Relaxed surfaces of MoMnO4 (C2/m)

Miller indices refer to the conventional cell with roughly a = 10.5 Å, b = 9.5 Å, c = 7.2 Å, beta = 106.3°. A slab's termination, or an adsorbate's site, needn't be the most stable one. Unless it was free, the lattice is the bulk crystal's, which may come from another functional.

A (110) slab with OH added as an adsorbate (HMn16Mo16O65, net moment 1 μB), relaxed in r2SCAN+U with the first 28 atoms held:
98
Lattice="8.9697 0 0 0.1161 11.1041 0 0 0 26.8992" pbc="T T F"
O 5.088 4.977 6.274
O 0.665 10.525 6.269
O 2.019 2.089 6.431
O 2.15 4.869 6.379
O 6.563 7.641 6.429
O 6.693 10.421 6.38
O 8.068 1.965 6.48
O 3.639 7.52 6.475
O 5.223 1.903 6.605
O 7.899 5.042 6.591
O 0.796 7.452 6.619
O 3.474 10.597 6.597
Mn 3.755 3.398 6.676
Mn 8.298 8.95 6.676
Mn 0.421 3.573 6.771
Mn 4.964 9.124 6.77
Mo 1.871 0.346 6.98
Mo 6.682 1.021 7.033
Mo 6.416 5.898 6.979
Mo 2.258 6.571 7.035
O 1.601 0.403 8.711
O 3.936 3.354 8.737
O 6.152 5.958 8.712
O 8.466 8.914 8.738
O 6.837 0.842 8.766
O 0.355 3.941 8.81
O 2.426 6.387 8.766
O 4.899 9.489 8.81
Mo 4.141 3.126 10.456
Mo 8.943 3.824 10.512
Mo 8.687 8.671 10.454
Mo 4.502 9.379 10.506
Mn 1.432 0.597 10.806
Mn 7.064 0.754 10.843
O 8.791 2.04 10.785
O 5.589 2.233 10.808
O 7.409 4.595 10.803
Mn 5.978 6.137 10.812
O 4.361 7.608 10.833
O 1.175 7.799 10.832
O 2.971 10.148 10.828
Mn 2.644 6.322 10.851
O 2.767 2.202 11.055
O 7.319 7.74 11.052
O 4.253 4.787 11.239
O 1.256 4.788 11.348
O 8.802 10.321 11.252
O 5.772 10.316 11.374
O 1.289 0.839 13.036
O 5.839 6.4 13.034
O 7.242 0.858 13.141
O 8.701 3.455 13.231
O 2.824 6.422 13.246
O 4.1 1.032 13.476
O 5.892 3.383 13.547
O 8.662 6.595 13.481
O 4.282 8.976 13.451
O 2.701 3.568 13.597
Mn 4.433 4.873 13.56
Mn 1.094 5.032 13.553
O 7.256 9.129 13.557
Mn 8.991 10.407 13.551
Mn 5.649 10.592 13.578
Mo 2.583 1.784 13.873
Mo 7.36 2.524 13.902
Mo 7.137 7.349 13.857
O 1.509 8.922 13.939
Mo 2.982 8.017 14.136
O 2.265 1.628 15.585
O 7.617 2.353 15.62
O 4.712 4.757 15.612
O 0.863 5.244 15.627
O 6.826 7.228 15.569
O 8.913 10.514 15.609
O 5.414 10.93 15.629
O 3.372 7.672 15.824
Mo 0.379 10.207 17.277
Mo 4.853 4.621 17.35
Mo 0.675 5.299 17.368
O 1.909 9.345 17.362
Mo 5.236 10.882 17.37
Mn 2.162 2.059 17.631
Mn 6.689 7.621 17.611
Mn 7.796 2.252 17.685
O 6.301 3.726 17.797
O 8.166 6.125 17.811
Mn 3.335 7.857 17.803
O 5.108 9.107 17.796
O 3.683 0.645 17.879
O 0.562 3.558 17.923
O 3.452 3.7 17.904
O 6.519 0.618 18.041
O 0.448 0.77 18.009
O 2.016 6.263 18.004
O 4.955 6.336 17.961
O 8.098 9.166 17.959
O 3.233 8.111 19.571
H 2.564 7.505 19.913

A (110) slab with OH added as an adsorbate (HMn16Mo16O65, net moment 1 μB), relaxed in r2SCAN+U with the first 28 atoms held:
98
Lattice="8.9697 0 0 0.1161 11.1041 0 0 0 26.8992" pbc="T T F"
O 5.088 4.977 6.274
O 0.665 10.525 6.269
O 2.019 2.089 6.431
O 2.15 4.869 6.379
O 6.563 7.641 6.429
O 6.693 10.421 6.38
O 8.068 1.965 6.48
O 3.639 7.52 6.475
O 5.223 1.903 6.605
O 7.899 5.042 6.591
O 0.796 7.452 6.619
O 3.474 10.597 6.597
Mn 3.755 3.398 6.676
Mn 8.298 8.95 6.676
Mn 0.421 3.573 6.771
Mn 4.964 9.124 6.77
Mo 1.871 0.346 6.98
Mo 6.682 1.021 7.033
Mo 6.416 5.898 6.979
Mo 2.258 6.571 7.035
O 1.601 0.403 8.711
O 3.936 3.354 8.737
O 6.152 5.958 8.712
O 8.466 8.914 8.738
O 6.837 0.842 8.766
O 0.355 3.941 8.81
O 2.426 6.387 8.766
O 4.899 9.489 8.81
Mo 4.141 3.128 10.456
Mo 8.946 3.825 10.512
Mo 8.686 8.672 10.454
Mo 4.502 9.38 10.506
Mn 1.433 0.598 10.805
Mn 7.063 0.755 10.844
O 8.791 2.042 10.788
O 5.589 2.234 10.805
O 7.413 4.597 10.805
Mn 5.978 6.136 10.812
O 4.361 7.611 10.836
O 1.174 7.799 10.834
O 2.97 10.148 10.828
Mn 2.646 6.325 10.852
O 2.766 2.205 11.056
O 7.318 7.74 11.051
O 4.253 4.79 11.237
O 1.258 4.79 11.348
O 8.801 10.322 11.25
O 5.769 10.318 11.377
O 1.295 0.837 13.033
O 5.839 6.402 13.033
O 7.244 0.86 13.143
O 8.719 3.452 13.242
O 2.827 6.426 13.254
O 4.105 1.039 13.476
O 5.905 3.392 13.526
O 8.661 6.59 13.483
O 4.281 8.974 13.467
O 2.708 3.572 13.598
Mn 4.439 4.873 13.571
Mn 1.1 5.035 13.552
O 7.257 9.127 13.554
Mn 8.993 10.409 13.553
Mn 5.649 10.592 13.58
Mo 2.585 1.787 13.872
Mo 7.365 2.528 13.9
Mo 7.137 7.349 13.856
O 1.507 8.922 13.951
Mo 2.979 8.017 14.151
O 2.265 1.629 15.583
O 7.603 2.362 15.62
O 4.742 4.734 15.617
O 0.901 5.262 15.631
O 6.823 7.226 15.567
O 8.88 10.525 15.606
O 5.385 10.914 15.629
O 3.364 7.665 15.84
Mo 0.346 10.216 17.275
Mo 4.873 4.596 17.357
Mo 0.706 5.314 17.369
O 1.875 9.367 17.351
Mo 5.214 10.86 17.369
Mn 2.161 2.061 17.628
Mn 6.684 7.608 17.61
Mn 7.796 2.238 17.684
O 6.31 3.688 17.822
O 8.189 6.127 17.797
Mn 3.334 7.853 17.819
O 5.066 9.077 17.782
O 3.672 0.636 17.884
O 0.579 3.576 17.918
O 3.45 3.7 17.905
O 6.508 0.585 18.027
O 0.429 0.784 18.007
O 2.043 6.296 18.012
O 5 6.296 17.973
O 8.071 9.159 17.954
O 3.268 8.122 19.59
H 2.663 7.48 19.98

A (110) slab with O added as an adsorbate (Mn16Mo16O65), relaxed in r2SCAN+U with the first 28 atoms held:
97
Lattice="8.9697 0 0 0.1161 11.1041 0 0 0 26.8992" pbc="T T F"
O 5.088 4.977 6.274
O 0.665 10.525 6.269
O 2.019 2.089 6.431
O 2.15 4.869 6.379
O 6.563 7.641 6.429
O 6.693 10.421 6.38
O 8.068 1.965 6.48
O 3.639 7.52 6.475
O 5.223 1.903 6.605
O 7.899 5.042 6.591
O 0.796 7.452 6.619
O 3.474 10.597 6.597
Mn 3.755 3.398 6.676
Mn 8.298 8.95 6.676
Mn 0.421 3.573 6.771
Mn 4.964 9.124 6.77
Mo 1.871 0.346 6.98
Mo 6.682 1.021 7.033
Mo 6.416 5.898 6.979
Mo 2.258 6.571 7.035
O 1.601 0.403 8.711
O 3.936 3.354 8.737
O 6.152 5.958 8.712
O 8.466 8.914 8.738
O 6.837 0.842 8.766
O 0.355 3.941 8.81
O 2.426 6.387 8.766
O 4.899 9.489 8.81
Mo 4.152 3.124 10.455
Mo 8.932 3.827 10.51
Mo 8.7 8.683 10.452
Mo 4.515 9.396 10.513
Mn 1.432 0.602 10.807
O 8.785 2.047 10.795
O 5.606 2.248 10.838
O 7.396 4.599 10.795
Mn 5.987 6.161 10.797
Mn 2.644 6.311 10.844
O 1.192 7.804 10.773
O 2.99 10.173 10.841
Mn 7.056 0.745 10.855
O 4.363 7.628 10.857
O 2.791 2.187 11.062
O 7.347 7.747 11.087
O 4.261 4.784 11.237
O 8.802 10.343 11.232
O 1.241 4.783 11.354
O 5.775 10.313 11.406
O 1.267 0.895 13.04
O 5.885 6.37 12.993
O 7.229 0.861 13.166
O 8.658 3.495 13.245
O 2.814 6.411 13.157
O 1.517 9.005 13.414
Mn 4.44 4.886 13.526
O 8.694 6.621 13.546
Mn 8.979 10.442 13.546
O 4.076 0.98 13.623
O 2.715 3.573 13.559
Mn 1.104 5.028 13.582
O 4.354 8.939 13.557
O 7.271 9.136 13.633
Mn 5.653 10.586 13.739
O 5.876 3.374 13.791
Mo 2.563 1.805 13.899
Mo 7.138 7.342 13.856
Mo 7.379 2.511 13.958
Mo 2.877 8.067 13.954
O 6.758 7.143 15.55
O 2.155 1.744 15.594
O 7.788 2.233 15.632
O 4.418 4.968 15.595
O 0.407 10.306 15.595
O 0.839 5.207 15.691
O 2.832 7.826 15.683
O 5.661 10.929 15.838
Mo 4.762 4.673 17.287
Mo 0.365 10.183 17.337
Mo 0.623 5.285 17.427
O 6.302 3.852 17.49
Mn 2.097 2.095 17.624
Mn 6.663 7.582 17.565
O 4.946 8.956 17.59
Mo 5.279 10.999 17.567
Mn 7.762 2.336 17.685
Mn 3.178 7.75 17.708
O 3.611 0.659 17.767
O 7.818 9.361 17.752
O 3.476 3.641 17.925
O 8.158 6.196 17.875
O 1.723 9.235 17.934
O 0.37 0.784 17.961
O 0.498 3.556 18.009
O 4.896 6.328 18.031
O 1.993 6.135 18.129
O 6.369 0.97 18.26
O 5.222 9.572 18.914

A (110) slab with O added as an adsorbate (Mn16Mo16O65, net moment 2 μB), relaxed in r2SCAN+U with the first 28 atoms held:
97
Lattice="8.9697 0 0 0.1161 11.1041 0 0 0 26.8992" pbc="T T F"
O 5.088 4.977 6.274
O 0.665 10.525 6.269
O 2.019 2.089 6.431
O 2.15 4.869 6.379
O 6.563 7.641 6.429
O 6.693 10.421 6.38
O 8.068 1.965 6.48
O 3.639 7.52 6.475
O 5.223 1.903 6.605
O 7.899 5.042 6.591
O 0.796 7.452 6.619
O 3.474 10.597 6.597
Mn 3.755 3.398 6.676
Mn 8.298 8.95 6.676
Mn 0.421 3.573 6.771
Mn 4.964 9.124 6.77
Mo 1.871 0.346 6.98
Mo 6.682 1.021 7.033
Mo 6.416 5.898 6.979
Mo 2.258 6.571 7.035
O 1.601 0.403 8.711
O 3.936 3.354 8.737
O 6.152 5.958 8.712
O 8.466 8.914 8.738
O 6.837 0.842 8.766
O 0.355 3.941 8.81
O 2.426 6.387 8.766
O 4.899 9.489 8.81
Mo 4.145 3.118 10.456
Mo 8.929 3.828 10.508
Mo 8.683 8.681 10.454
Mo 4.519 9.376 10.511
Mn 1.435 0.585 10.811
Mn 7.071 0.771 10.85
O 8.787 2.057 10.832
O 5.599 2.244 10.846
O 7.397 4.595 10.829
Mn 5.977 6.15 10.806
Mn 2.637 6.308 10.844
O 4.366 7.593 10.787
O 1.165 7.79 10.796
O 2.986 10.151 10.802
O 2.771 2.193 11.048
O 7.314 7.752 11.059
O 8.796 10.34 11.24
O 4.261 4.77 11.25
O 5.803 10.339 11.346
O 1.227 4.767 11.376
O 1.296 0.851 13.034
O 5.837 6.391 13.038
O 2.817 6.411 13.139
O 4.279 9.008 13.232
O 7.253 0.871 13.251
O 4.12 1.043 13.466
O 8.709 3.427 13.453
O 8.648 6.587 13.482
O 2.715 3.577 13.561
Mn 4.452 4.856 13.55
Mn 1.108 5.041 13.579
O 1.47 8.937 13.558
O 7.245 9.122 13.596
Mn 8.979 10.425 13.564
Mn 5.639 10.586 13.551
Mo 2.598 1.796 13.855
O 5.935 3.365 13.94
Mo 7.129 7.338 13.876
Mo 2.939 8.075 13.904
Mo 7.41 2.466 14.14
O 2.295 1.664 15.568
O 4.39 4.972 15.606
O 0.878 5.366 15.634
O 6.813 7.186 15.588
O 3.203 7.896 15.619
O 0.269 10.316 15.616
O 5.391 10.807 15.62
O 7.797 2.128 15.831
Mo 4.807 4.664 17.278
O 6.333 3.797 17.382
Mo 0.696 5.328 17.374
Mo 0.435 10.176 17.352
Mo 5.232 10.865 17.363
Mn 2.155 2.066 17.609
Mn 6.713 7.622 17.633
Mn 3.378 7.81 17.685
O 3.648 0.596 17.823
Mn 7.763 2.303 17.82
O 0.559 3.549 17.811
O 1.895 9.289 17.776
O 3.539 3.63 17.941
O 8.224 6.188 17.875
O 5.12 9.123 17.915
O 8.017 9.243 17.922
O 6.48 0.713 17.964
O 0.437 0.784 17.962
O 2.087 6.178 18.043
O 4.991 6.332 18.009
O 7.713 2.561 19.51

A (110) slab with O2H added as an adsorbate (HMn16Mo16O66, net moment 1 μB), relaxed in r2SCAN+U with the first 28 atoms held:
99
Lattice="8.9697 0 0 0.1161 11.1041 0 0 0 26.8992" pbc="T T F"
O 5.088 4.977 6.274
O 0.665 10.525 6.269
O 2.019 2.089 6.431
O 2.15 4.869 6.379
O 6.563 7.641 6.429
O 6.693 10.421 6.38
O 8.068 1.965 6.48
O 3.639 7.52 6.475
O 5.223 1.903 6.605
O 7.899 5.042 6.591
O 0.796 7.452 6.619
O 3.474 10.597 6.597
Mn 3.755 3.398 6.676
Mn 8.298 8.95 6.676
Mn 0.421 3.573 6.771
Mn 4.964 9.124 6.77
Mo 1.871 0.346 6.98
Mo 6.682 1.021 7.033
Mo 6.416 5.898 6.979
Mo 2.258 6.571 7.035
O 1.601 0.403 8.711
O 3.936 3.354 8.737
O 6.152 5.958 8.712
O 8.466 8.914 8.738
O 6.837 0.842 8.766
O 0.355 3.941 8.81
O 2.426 6.387 8.766
O 4.899 9.489 8.81
Mo 4.144 3.128 10.456
Mo 8.944 3.828 10.511
Mo 8.687 8.675 10.454
Mo 4.503 9.382 10.507
Mn 1.435 0.6 10.806
Mn 7.065 0.757 10.846
O 8.791 2.047 10.797
O 5.593 2.236 10.805
O 7.412 4.6 10.811
Mn 5.977 6.14 10.811
O 4.362 7.612 10.833
O 1.174 7.801 10.831
O 2.972 10.15 10.827
Mn 2.645 6.323 10.854
O 2.771 2.204 11.06
O 7.32 7.743 11.055
O 4.256 4.79 11.236
O 8.802 10.327 11.248
O 1.254 4.786 11.354
O 5.772 10.322 11.376
O 1.297 0.841 13.033
O 5.835 6.409 13.032
O 7.245 0.862 13.151
O 2.822 6.425 13.223
O 8.716 3.452 13.281
O 4.105 1.04 13.488
O 5.898 3.395 13.532
O 8.655 6.589 13.495
O 4.28 8.984 13.455
O 2.71 3.576 13.603
Mn 4.437 4.88 13.568
Mn 1.1 5.038 13.564
O 7.259 9.133 13.553
Mn 8.991 10.417 13.555
Mn 5.648 10.595 13.582
Mo 2.584 1.79 13.874
Mo 7.354 2.528 13.917
Mo 7.132 7.355 13.857
O 1.498 8.926 13.918
Mo 2.971 8.02 14.12
O 2.257 1.633 15.584
O 7.575 2.357 15.64
O 4.756 4.779 15.619
O 0.934 5.286 15.645
O 6.811 7.243 15.567
O 8.915 10.521 15.617
O 5.426 10.932 15.638
O 3.336 7.661 15.805
Mo 0.385 10.228 17.285
Mo 4.86 4.642 17.36
Mo 0.684 5.317 17.379
O 1.935 9.404 17.365
Mo 5.245 10.894 17.378
Mn 2.166 2.078 17.624
Mn 6.696 7.637 17.604
Mn 7.791 2.269 17.7
O 6.287 3.728 17.836
O 8.155 6.126 17.791
Mn 3.329 7.899 17.81
O 5.116 9.119 17.814
O 3.697 0.67 17.884
O 0.557 3.575 17.923
O 3.432 3.74 17.883
O 0.444 0.795 18.012
O 4.966 6.35 17.981
O 8.121 9.162 17.968
O 6.532 0.619 18.051
O 1.983 6.285 18.091
O 3.283 8.154 19.664
H 1.657 7.354 20.103
O 1.97 8.278 20.092

A (110) slab with O2H added as an adsorbate (HMn16Mo16O66, net moment 1 μB), relaxed in r2SCAN+U with the first 28 atoms held:
99
Lattice="8.9697 0 0 0.1161 11.1041 0 0 0 26.8992" pbc="T T F"
O 5.088 4.977 6.274
O 0.665 10.525 6.269
O 2.019 2.089 6.431
O 2.15 4.869 6.379
O 6.563 7.641 6.429
O 6.693 10.421 6.38
O 8.068 1.965 6.48
O 3.639 7.52 6.475
O 5.223 1.903 6.605
O 7.899 5.042 6.591
O 0.796 7.452 6.619
O 3.474 10.597 6.597
Mn 3.755 3.398 6.676
Mn 8.298 8.95 6.676
Mn 0.421 3.573 6.771
Mn 4.964 9.124 6.77
Mo 1.871 0.346 6.98
Mo 6.682 1.021 7.033
Mo 6.416 5.898 6.979
Mo 2.258 6.571 7.035
O 1.601 0.403 8.711
O 3.936 3.354 8.737
O 6.152 5.958 8.712
O 8.466 8.914 8.738
O 6.837 0.842 8.766
O 0.355 3.941 8.81
O 2.426 6.387 8.766
O 4.899 9.489 8.81
Mo 4.147 3.121 10.456
Mo 8.931 3.828 10.508
Mo 8.687 8.681 10.454
Mo 4.519 9.377 10.511
Mn 1.436 0.587 10.811
Mn 7.073 0.771 10.849
O 8.79 2.056 10.826
O 5.6 2.246 10.844
O 7.398 4.596 10.826
Mn 5.98 6.15 10.807
Mn 2.642 6.308 10.842
O 4.369 7.595 10.79
O 1.172 7.794 10.797
O 2.987 10.153 10.803
O 2.772 2.195 11.051
O 7.322 7.749 11.063
O 4.263 4.773 11.248
O 8.798 10.34 11.239
O 5.803 10.339 11.346
O 1.231 4.774 11.37
O 1.294 0.855 13.035
O 5.838 6.395 13.041
O 2.816 6.415 13.141
O 7.253 0.871 13.241
O 4.278 9.009 13.238
O 8.709 3.437 13.414
O 4.117 1.049 13.472
O 8.65 6.592 13.509
O 2.716 3.582 13.559
Mn 4.451 4.863 13.558
Mn 1.107 5.043 13.573
O 1.469 8.947 13.562
O 7.244 9.126 13.593
Mn 8.974 10.432 13.566
Mn 5.638 10.591 13.55
Mo 2.594 1.802 13.854
O 5.932 3.374 13.907
Mo 7.126 7.345 13.882
Mo 2.935 8.08 13.905
Mo 7.411 2.479 14.112
O 2.285 1.675 15.568
O 4.415 4.945 15.623
O 0.896 5.321 15.642
O 6.796 7.203 15.593
O 3.196 7.892 15.621
O 0.241 10.31 15.626
O 5.366 10.785 15.614
O 7.796 2.164 15.802
Mo 4.802 4.655 17.305
Mo 0.707 5.335 17.382
Mo 0.421 10.18 17.36
Mo 5.209 10.848 17.358
O 6.313 3.771 17.457
Mn 2.161 2.063 17.603
Mn 6.706 7.62 17.638
Mn 3.378 7.821 17.683
O 3.633 0.595 17.829
Mn 7.773 2.278 17.825
O 1.893 9.309 17.772
O 0.589 3.582 17.9
O 8.219 6.183 17.865
O 5.107 9.105 17.92
O 8.026 9.228 17.947
O 6.464 0.667 17.955
O 0.417 0.799 17.961
O 3.511 3.646 17.967
O 4.988 6.326 18.025
O 2.078 6.212 18.058
O 7.61 2.597 19.673
H 0.3 3.253 20.17
O 8.796 2.428 20.367

A (110) slab with O2H added as an adsorbate (HMn16Mo16O66, net moment 1 μB), relaxed in r2SCAN+U with the first 28 atoms held:
99
Lattice="8.9697 0 0 0.1161 11.1041 0 0 0 26.8992" pbc="T T F"
O 5.088 4.977 6.274
O 0.665 10.525 6.269
O 2.019 2.089 6.431
O 2.15 4.869 6.379
O 6.563 7.641 6.429
O 6.693 10.421 6.38
O 8.068 1.965 6.48
O 3.639 7.52 6.475
O 5.223 1.903 6.605
O 7.899 5.042 6.591
O 0.796 7.452 6.619
O 3.474 10.597 6.597
Mn 3.755 3.398 6.676
Mn 8.298 8.95 6.676
Mn 0.421 3.573 6.771
Mn 4.964 9.124 6.77
Mo 1.871 0.346 6.98
Mo 6.682 1.021 7.033
Mo 6.416 5.898 6.979
Mo 2.258 6.571 7.035
O 1.601 0.403 8.711
O 3.936 3.354 8.737
O 6.152 5.958 8.712
O 8.466 8.914 8.738
O 6.837 0.842 8.766
O 0.355 3.941 8.81
O 2.426 6.387 8.766
O 4.899 9.489 8.81
Mo 4.143 3.114 10.455
Mo 8.929 3.823 10.507
Mo 8.681 8.675 10.454
Mo 4.515 9.372 10.51
Mn 1.432 0.582 10.811
Mn 7.069 0.765 10.848
O 8.786 2.051 10.827
O 5.594 2.236 10.843
O 7.396 4.59 10.828
Mn 5.975 6.144 10.805
Mn 2.636 6.302 10.842
O 4.364 7.589 10.786
O 1.163 7.785 10.803
O 2.982 10.146 10.8
O 2.767 2.19 11.047
O 7.311 7.747 11.056
O 8.796 10.332 11.245
O 4.259 4.764 11.252
O 5.799 10.331 11.347
O 1.229 4.763 11.375
O 1.294 0.841 13.04
O 5.824 6.394 13.044
O 2.814 6.401 13.135
O 7.252 0.858 13.238
O 4.266 9.007 13.231
O 8.709 3.422 13.429
O 4.118 1.037 13.464
O 8.637 6.574 13.486
O 2.71 3.566 13.579
Mn 4.445 4.85 13.551
Mn 1.102 5.034 13.578
O 1.462 8.924 13.604
O 7.239 9.112 13.6
Mn 8.974 10.416 13.568
Mn 5.637 10.578 13.551
Mo 2.596 1.783 13.862
O 5.928 3.363 13.885
Mo 7.121 7.331 13.883
Mo 2.94 8.06 13.91
Mo 7.402 2.466 14.109
O 2.299 1.633 15.576
O 4.455 4.938 15.62
O 0.902 5.374 15.637
O 6.804 7.179 15.597
O 3.238 7.855 15.617
O 0.219 10.335 15.631
O 5.392 10.808 15.617
O 7.766 2.159 15.804
Mo 4.809 4.664 17.311
Mo 0.711 5.321 17.377
Mo 0.441 10.175 17.359
Mo 5.252 10.857 17.364
O 6.321 3.785 17.529
Mn 2.174 2.053 17.616
Mn 6.732 7.623 17.637
Mn 3.389 7.81 17.678
O 1.926 9.304 17.726
Mn 7.799 2.303 17.823
O 0.595 3.543 17.794
O 3.691 0.618 17.851
O 8.216 6.155 17.87
O 5.137 9.111 17.91
O 6.528 0.656 17.956
O 0.461 0.771 17.995
O 3.52 3.654 17.963
O 4.993 6.33 18.041
O 8.064 9.206 17.965
O 2.086 6.196 18.059
O 7.672 2.463 19.685
H 6.899 4.121 19.995
O 7.809 3.79 20.074

A (110) slab with O2H added as an adsorbate (HMn16Mo16O66, net moment 1 μB), relaxed in r2SCAN+U with the first 28 atoms held:
99
Lattice="8.9697 0 0 0.1161 11.1041 0 0 0 26.8992" pbc="T T F"
O 5.088 4.977 6.274
O 0.665 10.525 6.269
O 2.019 2.089 6.431
O 2.15 4.869 6.379
O 6.563 7.641 6.429
O 6.693 10.421 6.38
O 8.068 1.965 6.48
O 3.639 7.52 6.475
O 5.223 1.903 6.605
O 7.899 5.042 6.591
O 0.796 7.452 6.619
O 3.474 10.597 6.597
Mn 3.755 3.398 6.676
Mn 8.298 8.95 6.676
Mn 0.421 3.573 6.771
Mn 4.964 9.124 6.77
Mo 1.871 0.346 6.98
Mo 6.682 1.021 7.033
Mo 6.416 5.898 6.979
Mo 2.258 6.571 7.035
O 1.601 0.403 8.711
O 3.936 3.354 8.737
O 6.152 5.958 8.712
O 8.466 8.914 8.738
O 6.837 0.842 8.766
O 0.355 3.941 8.81
O 2.426 6.387 8.766
O 4.899 9.489 8.81
Mo 4.144 3.127 10.456
Mo 8.945 3.825 10.512
Mo 8.687 8.673 10.454
Mo 4.504 9.38 10.507
Mn 1.436 0.599 10.806
Mn 7.066 0.755 10.844
O 8.792 2.044 10.793
O 5.594 2.235 10.806
O 7.412 4.598 10.808
Mn 5.979 6.138 10.811
O 4.364 7.61 10.832
O 1.175 7.8 10.83
O 2.973 10.15 10.827
Mn 2.646 6.322 10.852
O 2.771 2.203 11.059
O 7.321 7.741 11.055
O 4.256 4.788 11.237
O 8.804 10.324 11.25
O 1.256 4.785 11.351
O 5.775 10.319 11.374
O 1.296 0.842 13.037
O 5.837 6.407 13.035
O 7.245 0.861 13.147
O 2.822 6.423 13.22
O 8.711 3.454 13.259
O 4.279 8.984 13.443
O 4.107 1.037 13.484
O 5.897 3.391 13.539
O 8.659 6.587 13.487
O 2.708 3.573 13.604
Mn 4.436 4.878 13.569
Mn 1.1 5.035 13.559
O 7.259 9.13 13.558
Mn 8.992 10.414 13.554
Mn 5.65 10.592 13.579
Mo 2.587 1.787 13.876
Mo 7.358 2.527 13.909
Mo 7.137 7.351 13.857
O 1.498 8.922 13.92
Mo 2.973 8.018 14.113
O 2.267 1.629 15.588
O 7.596 2.357 15.63
O 4.741 4.768 15.62
O 0.919 5.278 15.641
O 6.824 7.23 15.569
O 8.92 10.522 15.616
O 5.42 10.919 15.636
O 3.347 7.656 15.797
Mo 0.387 10.219 17.284
Mo 4.864 4.629 17.359
Mo 0.689 5.305 17.377
O 1.932 9.384 17.363
Mo 5.248 10.881 17.377
Mn 2.174 2.063 17.629
Mn 6.701 7.623 17.606
Mn 7.798 2.257 17.691
O 6.304 3.725 17.821
O 8.171 6.124 17.809
Mn 3.335 7.888 17.798
O 5.123 9.106 17.814
O 3.697 0.648 17.887
O 0.565 3.562 17.919
O 3.45 3.714 17.896
O 6.533 0.613 18.043
O 0.451 0.783 18.016
O 4.972 6.337 17.98
O 8.116 9.16 17.959
O 2.005 6.26 18.077
O 3.29 8.149 19.651
H 1.703 7.271 20.059
O 1.973 8.207 20.084

A (110) slab with OH added as an adsorbate (HMn16Mo16O65, net moment 1 μB), relaxed in r2SCAN+U with the first 28 atoms held:
98
Lattice="8.9697 0 0 0.1161 11.1041 0 0 0 26.8992" pbc="T T F"
O 5.088 4.977 6.274
O 0.665 10.525 6.269
O 2.019 2.089 6.431
O 2.15 4.869 6.379
O 6.563 7.641 6.429
O 6.693 10.421 6.38
O 8.068 1.965 6.48
O 3.639 7.52 6.475
O 5.223 1.903 6.605
O 7.899 5.042 6.591
O 0.796 7.452 6.619
O 3.474 10.597 6.597
Mn 3.755 3.398 6.676
Mn 8.298 8.95 6.676
Mn 0.421 3.573 6.771
Mn 4.964 9.124 6.77
Mo 1.871 0.346 6.98
Mo 6.682 1.021 7.033
Mo 6.416 5.898 6.979
Mo 2.258 6.571 7.035
O 1.601 0.403 8.711
O 3.936 3.354 8.737
O 6.152 5.958 8.712
O 8.466 8.914 8.738
O 6.837 0.842 8.766
O 0.355 3.941 8.81
O 2.426 6.387 8.766
O 4.899 9.489 8.81
Mo 4.152 3.126 10.454
Mo 8.926 3.832 10.509
Mo 8.695 8.667 10.451
Mo 4.512 9.377 10.51
Mn 1.435 0.595 10.803
Mn 7.067 0.747 10.841
O 8.783 2.057 10.814
O 5.591 2.22 10.802
O 7.386 4.59 10.816
Mn 5.987 6.155 10.832
Mn 2.647 6.299 10.841
O 4.374 7.602 10.828
O 1.189 7.792 10.79
O 2.982 10.152 10.815
O 2.772 2.208 11.05
O 7.348 7.717 11.056
O 4.272 4.79 11.235
O 8.79 10.33 11.235
O 1.206 4.8 11.381
O 5.784 10.317 11.376
O 1.285 0.854 13.002
O 2.795 6.403 13.147
O 7.235 0.85 13.17
O 5.824 6.452 13.156
O 8.71 3.442 13.359
O 4.251 9.009 13.365
O 5.89 3.398 13.492
O 1.418 8.922 13.517
Mn 8.958 10.438 13.525
O 4.083 1.045 13.562
O 2.704 3.583 13.554
Mn 4.411 4.878 13.559
Mn 1.07 5.051 13.6
O 7.233 9.113 13.63
Mn 5.614 10.597 13.591
Mo 2.548 1.812 13.867
Mo 7.322 2.521 13.937
O 8.545 6.572 13.94
Mo 2.874 8.065 13.931
Mo 7.019 7.394 14.111
O 2.148 1.701 15.562
O 4.76 4.707 15.601
O 0.284 10.357 15.581
O 7.47 2.326 15.666
O 1.197 5.113 15.68
O 3.027 7.83 15.652
O 5.471 10.833 15.664
O 6.485 7.464 15.796
Mo 4.8 4.59 17.346
Mo 0.367 10.156 17.315
Mo 0.696 5.256 17.354
O 8.127 6.096 17.442
Mo 5.177 10.844 17.393
Mn 2.071 2.056 17.603
Mn 7.698 2.235 17.736
Mn 3.293 7.787 17.716
O 3.576 0.605 17.775
O 3.35 3.711 17.844
Mn 6.643 7.562 17.775
O 7.932 9.181 17.79
O 1.817 9.293 17.787
O 6.211 3.697 17.885
O 4.881 6.319 17.919
O 5.011 9.098 17.894
O 0.331 0.747 17.983
O 0.468 3.534 17.954
O 6.39 0.631 18.137
O 1.896 6.255 18.173
O 6.764 7.462 19.558
H 7.363 8.145 19.883
